Relaxed surfaces of CsHf8N10 (R-3m)

Miller indices refer to the conventional cell with roughly a = 6.4 Å, c = 45.6 Å. A slab's termination, or an adsorbate's site, needn't be the most stable one. Unless it was free, the lattice is the bulk crystal's, which may come from another functional.

A (0001) slab (2 Cs, 16 Hf and 20 N atoms), relaxed in r2SCAN+rVV10:
38
Lattice="6.4467 0 0 -3.2233 5.583 0 0 0 31.5013" pbc="T T F"
Cs 0 0 8.421
N 0 1.838 10.792
N 3.223 1.861 10.826
N -1.632 4.664 10.792
N 1.632 4.664 10.792
Hf 0 3.722 11.6
Hf 1.621 0.936 11.683
Hf 4.825 0.936 11.683
Hf 3.223 3.711 11.683
N 0 0 13.212
N -1.605 2.795 13.195
N 1.605 2.795 13.195
N 0 5.575 13.195
Hf 0 1.865 14.464
Hf 3.223 1.861 14.475
Hf -1.609 4.651 14.464
Hf 1.609 4.651 14.464
N 1.612 0.93 15.751
N 4.835 0.93 15.751
N 0 3.722 15.751
N 3.223 3.722 15.751
Hf 0 0 17.026
Hf -1.609 2.793 17.037
Hf 1.609 2.793 17.037
Hf 0 5.579 17.037
N 0 1.869 18.306
N 3.223 1.861 18.29
N -1.605 4.649 18.306
N 1.605 4.649 18.306
Hf 1.602 0.925 19.819
Hf 4.845 0.925 19.819
Hf 3.223 3.733 19.819
Hf 0 3.722 19.901
N 0 0 20.676
N 3.223 0.023 20.709
N 1.632 2.78 20.709
N 4.815 2.78 20.709
Cs 3.223 1.861 23.08

A (2 0 -2 11) slab (10 Cs, 80 Hf and 100 N atoms), relaxed in r2SCAN+rVV10 with the first 38 atoms held:
190
Lattice="6.4467 0 0 -3.2233 36.6331 0 0 0 26.3732" pbc="T T F"
Cs 3.223 34.584 12.82
N 0 1.205 12.865
N 3.223 1.213 12.866
N -1.616 19.525 12.871
N 1.616 19.525 12.871
N 0 4.242 13.069
N 3.223 4.239 13.073
Hf 1.608 5.813 13.13
Hf 4.838 5.813 13.13
Hf 3.223 20.792 13.137
N -1.613 22.554 13.07
N 1.613 22.554 13.07
Hf 0 24.129 13.132
Hf 3.223 24.132 13.135
Hf 1.618 2.437 13.158
Hf 4.829 2.437 13.158
N 0 7.397 13.187
N 3.223 7.397 13.187
Hf 1.608 8.982 13.243
Hf 4.838 8.982 13.243
Hf 1.618 12.357 13.215
Hf 4.829 12.357 13.215
Hf 0 20.76 13.167
N -1.612 25.714 13.187
N 1.612 25.714 13.187
Hf 0 27.295 13.239
Hf 3.223 27.298 13.241
Hf 0 30.636 13.236
Hf 3.223 30.668 13.206
N 0 10.552 13.304
N 3.223 10.555 13.3
N -1.61 28.873 13.303
N 1.61 28.873 13.303
N 0 13.589 13.508
N 3.223 13.582 13.507
N -1.608 31.902 13.502
N 1.608 31.902 13.502
Cs 0 16.844 13.553
Cs 3.224 13.989 7.817
N 3.225 34.92 8.003
N 1.619 16.565 8.061
N 4.827 16.566 8.06
Cs 3.226 32.033 8.072
N 0.001 34.854 8.147
Hf 0 17.665 8.398
Hf -1.603 35.969 8.426
Hf 1.606 35.969 8.426
N 0 1.32 8.529
N 3.223 1.298 8.503
Hf 3.223 17.664 8.453
N -1.611 19.623 8.517
N 1.611 19.623 8.517
N 0 4.3 8.573
N 3.223 4.299 8.577
N 0 7.392 8.629
N 3.223 7.392 8.634
N -1.614 22.616 8.575
N 1.614 22.616 8.575
N -1.612 25.714 8.631
N 1.612 25.714 8.631
Hf 1.615 2.665 8.669
Hf 4.832 2.665 8.669
Hf 0 20.982 8.676
Hf 3.223 20.982 8.673
Hf 1.61 5.859 8.775
Hf 4.837 5.859 8.775
Hf 1.612 9.052 8.823
Hf 4.835 9.052 8.823
N 3.223 10.325 8.847
Hf 0 24.179 8.775
Hf 3.223 24.178 8.775
Hf 0 27.376 8.82
Hf 3.224 27.366 8.823
N -1.616 28.643 8.848
N 1.617 28.643 8.848
N 0 10.312 8.857
Cs 0.001 14.718 10.33
N 0 17.917 10.493
N 3.223 17.928 10.512
N -1.62 36.231 10.509
N 1.621 36.231 10.509
Hf 0 0.823 10.81
Hf 3.224 0.78 10.849
N 1.613 2.68 10.75
N 4.834 2.68 10.75
Hf -1.617 19.105 10.832
Hf 1.617 19.105 10.832
N 0 21.004 10.756
N 3.223 21.003 10.753
Cs 0.001 33.416 10.81
Hf 0 4.283 10.872
Hf 3.223 4.278 10.872
N 1.614 5.806 10.927
N 4.833 5.806 10.927
Hf 0 7.347 10.945
Hf 3.223 7.352 10.949
Hf 0 10.809 10.873
Hf 3.223 10.839 10.863
Hf -1.607 22.602 10.868
Hf 1.607 22.602 10.869
N 0 24.128 10.929
N 3.223 24.127 10.927
Hf -1.609 25.668 10.946
Hf 1.609 25.668 10.946
Hf -1.613 29.145 10.864
Hf 1.613 29.145 10.864
N 1.614 9.002 10.955
N 4.832 9.002 10.955
N 0 27.322 10.95
N 3.223 27.323 10.955
N 1.603 12.031 11.171
N 4.844 12.031 11.171
N 0 30.335 11.19
N 3.223 30.362 11.157
N 1.603 2.763 15.203
N 4.844 2.763 15.203
N 0 21.065 15.216
N 3.223 21.093 15.183
N 1.614 5.792 15.418
N 4.832 5.792 15.418
Hf 0 7.447 15.428
Hf 3.223 7.443 15.424
N 1.614 8.988 15.446
N 4.833 8.988 15.446
N 0 24.104 15.419
N 3.223 24.106 15.423
Hf -1.614 25.759 15.427
Hf 1.614 25.759 15.427
N 0 27.301 15.446
N 3.223 27.3 15.444
Hf 0 3.986 15.5
Hf 3.223 3.955 15.511
Hf 0 10.511 15.501
Hf 3.223 10.516 15.501
Hf 3.225 14.014 15.524
Hf -1.61 22.282 15.509
Hf 1.611 22.282 15.509
Hf -1.617 28.825 15.505
Hf 1.617 28.825 15.505
Hf -1.607 32.323 15.541
Hf 1.607 32.323 15.541
N 1.613 12.114 15.623
N 4.834 12.114 15.623
Hf 0.001 13.971 15.563
Cs 3.224 18.011 15.562
N 0 30.424 15.62
N 3.223 30.423 15.617
N 1.604 15.197 15.864
N 4.846 15.197 15.864
N 0 33.499 15.861
N 3.223 33.51 15.88
Cs 0 0.076 16.043
N 0 4.482 17.517
N 3.223 4.469 17.526
N -1.607 22.784 17.525
N 1.607 22.784 17.525
Hf 1.612 5.742 17.55
Hf 4.835 5.742 17.55
Hf 1.61 8.935 17.598
Hf 4.837 8.935 17.598
Hf 0 24.061 17.55
Hf 3.224 24.052 17.553
Hf 0 27.25 17.599
Hf 3.223 27.249 17.598
N 0 7.403 17.744
N 3.223 7.403 17.739
Hf 1.616 12.13 17.704
Hf 4.832 12.13 17.704
N -1.611 25.714 17.742
N 1.612 25.714 17.742
Hf 0 30.445 17.7
Hf 3.223 30.445 17.697
N 0 10.494 17.8
N 3.224 10.496 17.796
N 0 13.475 17.844
N -1.61 28.811 17.798
N 1.61 28.811 17.798
N 3.224 13.496 17.87
Hf 1.621 15.459 17.947
Hf 4.831 15.459 17.947
N -1.613 31.804 17.856
N 1.613 31.804 17.856
Hf 0 33.764 17.92
Hf 3.223 33.762 17.975
N 3.226 16.574 18.224
Cs 0.001 19.396 18.3
N -1.604 34.862 18.313
N 1.604 34.862 18.313
N 0.003 16.509 18.369
Cs 3.224 0.806 18.557

A (10-17) slab (6 Cs, 48 Hf and 60 N atoms), relaxed in r2SCAN+rVV10 with the first 41 atoms held:
114
Lattice="6.4467 0 0 -3.2233 20.0108 0 0 0 28.911" pbc="T T F"
Cs 3.223 9.426 12.245
Hf 1.606 4.93 12.428
Hf 4.841 4.93 12.428
N 0 6.18 12.577
N 3.223 6.188 12.576
N 0 3.15 12.721
N 3.223 3.148 12.726
Hf 1.615 1.58 12.847
Hf 4.832 1.58 12.847
N 0 0 12.974
N 3.223 0 12.974
Hf -1.608 18.43 13.101
Hf 1.608 18.43 13.101
N 0 16.863 13.222
N 3.223 16.861 13.226
N 0 13.823 13.371
N 3.223 13.831 13.371
Hf -1.618 15.081 13.52
Hf 1.618 15.081 13.52
Cs 0 10.585 13.702
Hf 0 6.74 14.539
Hf 3.223 6.712 14.572
N 1.616 8.001 14.69
N 4.831 8.001 14.69
N 1.613 4.969 14.843
N 4.833 4.969 14.843
Hf 0 3.398 14.963
Hf 3.223 3.394 14.961
N 1.612 1.817 15.093
N 4.835 1.817 15.093
Hf 0 0.24 15.224
Hf 3.223 0.237 15.222
N -1.613 18.676 15.343
N 1.613 18.676 15.343
N -1.616 15.645 15.495
N 1.616 15.645 15.495
Hf 0 16.905 15.646
Hf 3.223 16.933 15.613
Cs 0 13.06 16.483
Hf 1.618 8.564 16.666
Hf 4.829 8.564 16.666
N 0 2.375 8.342
N 3.223 2.373 8.347
Hf 1.611 1.139 8.462
Hf 4.836 1.139 8.462
N 0 19.451 8.465
N 3.223 19.451 8.464
N 0 16.397 8.761
N 3.223 16.397 8.764
Hf -1.611 17.963 8.758
Hf 1.611 17.963 8.758
N 0 10.373 8.853
N 3.223 13.396 9.033
Hf -1.614 14.771 9.034
Hf 1.614 14.771 9.034
Cs 3.223 7.222 9.053
N 3.223 10.254 9.105
N 0 13.433 9.068
Hf -1.62 11.41 9.21
Hf 1.62 11.41 9.21
Hf 3.223 3.138 10.275
Hf 0 3.167 10.256
N 1.622 4.37 10.448
N 4.825 4.37 10.448
N 1.61 1.334 10.588
N 4.837 1.334 10.588
Hf 0 19.713 10.778
Hf 3.223 19.716 10.777
N -1.612 18.158 10.873
N 1.612 18.158 10.873
N -1.615 15.044 11.098
N 1.615 15.044 11.098
Hf 0 16.642 11.052
Hf 3.223 16.64 11.053
N -1.604 11.958 11.242
N 1.604 11.958 11.242
Hf 0 13.202 11.373
Hf 3.223 13.177 11.415
N 0 9.8 16.845
N 3.223 9.785 16.844
Hf 1.609 5.163 17.029
Hf 4.838 5.163 17.029
N 0 6.753 16.98
N 3.223 6.755 16.977
N 0 3.65 17.181
N 3.223 3.655 17.187
Hf 1.616 2.105 17.294
Hf 4.831 2.105 17.294
N 0 0.467 17.474
N 3.223 0.462 17.494
N 0 17.465 17.628
N 3.223 17.456 17.647
Hf -1.605 18.702 17.758
Hf 1.605 18.702 17.758
Cs 3.223 13.953 18.298
Hf 3.223 10.326 18.842
Hf 0 10.352 18.863
N -1.623 11.487 19.03
N 1.623 11.487 19.03
Hf 0 7.017 19.056
Hf 3.223 7.012 19.058
N 1.612 8.375 19.059
N 4.835 8.375 19.059
Hf 0 3.844 19.304
Hf 3.223 3.835 19.312
N 1.612 5.398 19.323
N 4.835 5.398 19.323
Hf 0 0.709 19.573
Hf 3.223 0.662 19.604
N 1.617 2.329 19.625
N 4.83 2.329 19.625
N -1.632 19.398 19.747
N 1.632 19.398 19.747
Cs 3.223 17.072 20.793

A (10-14) slab (6 Cs, 48 Hf and 60 N atoms), relaxed in r2SCAN+rVV10 with the first 51 atoms held:
114
Lattice="6.4467 0 0 0 16.9158 0 0 0 31.4216" pbc="T T F"
N 0 0.653 12.588
N 3.223 0.656 12.584
Hf 1.618 2.452 12.746
Hf 4.829 2.452 12.746
N 0 3.633 13.205
N 3.223 3.626 13.203
N 1.616 9.6 13.387
N 4.831 9.6 13.387
Cs 0 6.851 13.695
Hf 0 10.783 13.849
Hf 3.223 10.818 13.823
N 1.613 12.573 13.998
N 4.833 12.573 13.998
Hf 0 14.125 14.275
Hf 3.223 14.128 14.278
N 1.612 15.687 14.546
N 4.835 15.687 14.546
Hf 0 0.331 14.814
Hf 3.223 0.334 14.816
N 1.61 1.886 15.093
N 4.837 1.886 15.093
Hf 3.223 3.676 15.243
Hf 0 3.64 15.269
Cs 3.223 7.608 15.397
N 1.608 4.859 15.705
N 4.839 4.859 15.705
N 0 10.833 15.888
N 3.223 10.826 15.887
Hf 1.606 12.007 16.346
Hf 4.841 12.007 16.346
N 0 13.803 16.508
N 3.223 13.806 16.504
Hf 1.615 15.354 16.78
Hf 4.832 15.354 16.78
N 0 0 17.053
N 3.223 0 17.053
Hf 1.615 1.562 17.325
Hf 4.832 1.562 17.325
N 0 3.113 17.597
N 3.223 3.11 17.601
Hf 1.606 4.909 17.759
Hf 4.841 4.909 17.759
N 0 6.082 18.217
N 3.223 6.09 18.218
N 1.608 12.057 18.4
N 4.839 12.057 18.4
Cs 3.223 9.308 18.709
Hf 0 13.275 18.837
Hf 3.223 13.239 18.862
N 1.61 15.03 19.012
N 4.837 15.03 19.012
Cs 3.223 5.448 6.758
N 1.629 7.484 8.077
N 4.818 7.484 8.077
N 0 16.708 8.453
Hf 0 8.475 8.655
Hf 3.223 8.483 8.723
N 1.61 10.364 9.068
N 4.837 10.364 9.068
Hf 0 11.708 9.405
Hf 3.223 11.684 9.424
Hf 0 15.078 9.503
N 1.619 13.313 9.561
N 4.828 13.313 9.561
Hf 3.223 14.821 9.976
Hf 0 1.019 10.129
Cs 0 5.135 10.116
N 1.748 16.291 10.277
N 4.699 16.291 10.277
Hf 3.223 1.052 10.476
N 1.595 2.282 10.651
N 4.852 2.282 10.651
N 0 8.38 10.765
N 3.223 8.396 10.798
Hf 1.613 9.512 11.291
Hf 4.833 9.512 11.291
N 0 11.403 11.463
N 3.223 11.395 11.477
Hf 1.575 12.957 11.846
Hf 4.872 12.957 11.846
N 3.223 14.441 12.047
N 0 14.455 11.994
Hf 1.56 15.987 12.36
Hf 4.887 15.987 12.36
Hf 0 16.652 19.251
Hf 3.223 16.654 19.252
N 1.605 1.251 19.521
N 4.842 1.251 19.521
Hf 0 2.765 19.78
Hf 3.223 2.756 19.777
N 1.613 4.376 20.124
N 4.834 4.376 20.124
Hf 3.223 6.107 20.304
Hf 0 6.163 20.25
N 1.611 7.295 20.895
N 4.836 7.295 20.895
N 0 13.439 20.923
N 3.223 13.434 20.93
Hf 1.615 14.69 21.131
Hf 4.832 14.69 21.131
Cs 0 10.318 21.316
N 0 16.297 21.542
N 3.223 16.29 21.542
Hf 1.615 0.928 21.642
Hf 4.831 0.928 21.642
N 0 2.414 22.086
N 3.223 2.404 22.103
Hf 1.631 3.938 22.187
Hf 4.816 3.938 22.187
N 0 5.412 22.563
N 3.223 5.383 22.625
Hf 1.502 6.984 22.889
Hf 4.945 6.984 22.889
N 0 8.09 23.51

A (10-14) slab (6 Cs, 48 Hf and 60 N atoms), relaxed in r2SCAN+rVV10 with the first 52 atoms held:
114
Lattice="6.4467 0 0 0 16.9158 0 0 0 31.4201" pbc="T T F"
Hf 3.223 13.239 12.506
Hf 0 13.275 12.481
N 1.61 15.03 12.656
N 4.837 15.03 12.656
Hf 0 16.585 12.935
Hf 3.223 16.582 12.933
N 1.612 1.228 13.203
N 4.835 1.228 13.203
Hf 0 2.791 13.474
Hf 3.223 2.788 13.471
N 1.613 4.342 13.751
N 4.833 4.342 13.751
Hf 0 6.133 13.901
Hf 3.223 6.097 13.926
Cs 0 10.065 14.054
N 1.616 7.315 14.363
N 4.831 7.315 14.363
N 0 13.283 14.544
N 3.223 13.29 14.546
Hf 1.618 14.463 15.003
Hf 4.829 14.463 15.003
N 0 16.263 15.161
N 3.223 16.26 15.165
Hf 1.608 0.895 15.437
Hf 4.838 0.895 15.437
N 0 2.457 15.71
N 3.223 2.457 15.71
Hf 1.608 4.019 15.983
Hf 4.838 4.019 15.983
N 0 5.566 16.259
N 3.223 5.57 16.255
Hf 1.618 7.366 16.417
Hf 4.829 7.366 16.417
N 0 8.547 16.876
N 3.223 8.539 16.874
N 1.616 14.514 17.057
N 4.831 14.514 17.057
Cs 0 11.765 17.366
Hf 0 15.696 17.519
Hf 3.223 15.732 17.494
N 1.613 0.571 17.669
N 4.833 0.571 17.669
Hf 0 2.123 17.946
Hf 3.223 2.126 17.949
N 1.612 3.685 18.217
N 4.835 3.685 18.217
Hf 0 5.245 18.485
Hf 3.223 5.248 18.487
N 1.61 6.799 18.764
N 4.837 6.799 18.764
Hf 0 8.554 18.939
Hf 3.223 8.59 18.914
N 4.836 16.017 8.367
Hf 3.268 0.367 8.618
Hf 6.405 0.364 8.62
N 1.614 1.918 8.782
N 4.835 1.907 8.807
Cs 0.057 8.067 9.017
Hf 0.011 3.535 9.135
Hf 3.214 3.548 9.132
N 1.606 4.802 9.323
N 4.842 4.789 9.316
N 0.001 10.894 9.501
N 3.217 10.861 9.571
Hf 1.611 11.936 9.974
Hf 4.831 11.919 9.968
N 0.02 13.884 10.23
N 3.205 13.872 10.22
Hf 4.832 15.157 10.3
Hf 1.617 15.174 10.451
N 3.228 0.006 10.695
N 6.444 0.009 10.696
Hf 1.613 1.569 11.045
Hf 4.834 1.572 11.053
N 3.226 3.167 11.218
N 6.446 3.167 11.223
Hf 1.612 4.976 11.396
Hf 4.836 4.974 11.386
N 0.001 6.136 11.839
N 3.224 6.108 11.867
N 4.842 12.069 12.04
Cs 3.223 9.226 12.065
N 1.604 12.063 12.05
N 1.604 9.766 19.37
N 4.842 9.761 19.38
Cs 3.223 12.604 19.355
N 0.001 15.693 19.581
N 3.224 15.722 19.553
Hf 1.612 16.853 20.024
Hf 4.836 16.855 20.034
N 3.226 1.747 20.203
N 6.446 1.747 20.198
Hf 1.613 3.345 20.375
Hf 4.834 3.342 20.367
N 3.228 4.908 20.725
N 6.444 4.905 20.724
Hf 1.617 6.656 20.969
Hf 4.832 6.673 21.12
N 0.02 7.946 21.19
N 3.205 7.957 21.2
Hf 1.611 9.894 21.446
Hf 4.831 9.911 21.452
N 3.217 10.969 21.849
N 0.001 10.936 21.919
N 1.606 0.112 22.097
N 4.842 0.125 22.104
Hf 0.011 1.379 22.285
Hf 3.214 1.366 22.288
Cs 0.057 13.763 22.403
N 1.614 2.996 22.638
N 4.835 3.007 22.613
Hf 3.268 4.547 22.802
Hf 6.405 4.55 22.8
N 4.836 5.812 23.053

A (10-14) slab (6 Cs, 48 Hf and 60 N atoms), relaxed in r2SCAN+rVV10 with the first 52 atoms held:
114
Lattice="6.4467 0 0 0 16.9158 0 0 0 31.4201" pbc="T T F"
Hf 1.618 14.463 12.497
Hf 4.829 14.463 12.497
N 0 16.263 12.655
N 3.223 16.26 12.659
Hf 1.608 0.895 12.931
Hf 4.838 0.895 12.931
N 0 2.457 13.203
N 3.223 2.457 13.203
Hf 1.608 4.019 13.476
Hf 4.838 4.019 13.476
N 3.223 5.57 13.748
N 0 5.566 13.752
Hf 1.618 7.366 13.91
Hf 4.829 7.366 13.91
N 0 8.547 14.369
N 3.223 8.539 14.367
N 1.616 14.514 14.551
N 4.831 14.514 14.551
Cs 0 11.765 14.859
Hf 0 15.696 15.013
Hf 3.223 15.732 14.987
N 1.613 0.571 15.163
N 4.833 0.571 15.163
Hf 0 2.123 15.44
Hf 3.223 2.126 15.442
N 1.612 3.685 15.71
N 4.835 3.685 15.71
Hf 0 5.245 15.978
Hf 3.223 5.248 15.981
N 1.61 6.799 16.258
N 4.837 6.799 16.258
Hf 0 8.554 16.433
Hf 3.223 8.59 16.407
Cs 3.223 12.522 16.561
N 1.608 9.772 16.869
N 4.839 9.772 16.869
N 0 15.747 17.053
N 3.223 15.739 17.051
Hf 1.606 0.004 17.51
Hf 4.841 0.004 17.51
N 0 1.801 17.672
N 3.223 1.804 17.668
Hf 1.615 3.352 17.944
Hf 4.832 3.352 17.944
N 0 4.914 18.217
N 3.223 4.914 18.217
Hf 1.615 6.476 18.49
Hf 4.832 6.476 18.49
N 0 8.026 18.762
N 3.223 8.023 18.765
Hf 1.606 9.823 18.923
Hf 4.841 9.823 18.923
N 3.223 0.318 8.37
Hf 1.655 1.582 8.619
Hf 4.792 1.582 8.619
N 0 3.132 8.78
N 3.223 3.123 8.809
Cs 3.223 9.562 8.884
Hf 1.602 4.761 9.132
Hf 4.844 4.761 9.132
N 0 6.009 9.327
N 3.223 6.009 9.316
N 1.613 12.089 9.521
N 4.834 12.089 9.521
Hf 0 13.173 9.944
Hf 3.223 13.13 10.012
N 1.593 15.093 10.228
N 4.854 15.093 10.228
Hf 3.223 16.372 10.303
Hf 0 16.392 10.461
N 1.616 1.228 10.696
N 4.831 1.228 10.696
Hf 0 2.79 11.044
Hf 3.223 2.795 11.052
N 1.616 4.386 11.221
N 4.831 4.386 11.221
Hf 0 6.181 11.398
Hf 3.223 6.201 11.389
Cs 0 10.088 11.441
N 1.605 7.344 11.848
N 4.842 7.344 11.848
N 0 13.291 12.036
N 3.223 13.298 12.066
N 0 10.993 19.346
N 3.223 10.99 19.394
N 1.619 0.026 19.572
N 4.827 0.026 19.572
Hf 0 1.163 20.024
Hf 3.223 1.195 20.029
Cs 3.223 14.203 19.977
N 1.611 2.984 20.199
N 4.836 2.984 20.199
Hf 0 4.578 20.375
Hf 3.223 4.577 20.369
N 1.614 6.142 20.722
N 4.833 6.142 20.722
Hf 0 7.898 20.964
Hf 3.223 7.91 21.107
N 1.594 9.192 21.191
N 4.853 9.192 21.191
Hf 0 11.141 21.404
Hf 3.223 11.126 21.482
N 1.605 12.195 21.901
N 4.841 12.195 21.901
N 0 1.349 22.098
N 3.223 1.375 22.099
Hf 1.602 2.61 22.288
Hf 4.845 2.61 22.288
Cs 0 14.708 22.546
N 0 4.238 22.636
N 3.223 4.249 22.615
Hf 1.656 5.79 22.8
Hf 4.791 5.79 22.8
N 3.223 7.054 23.046
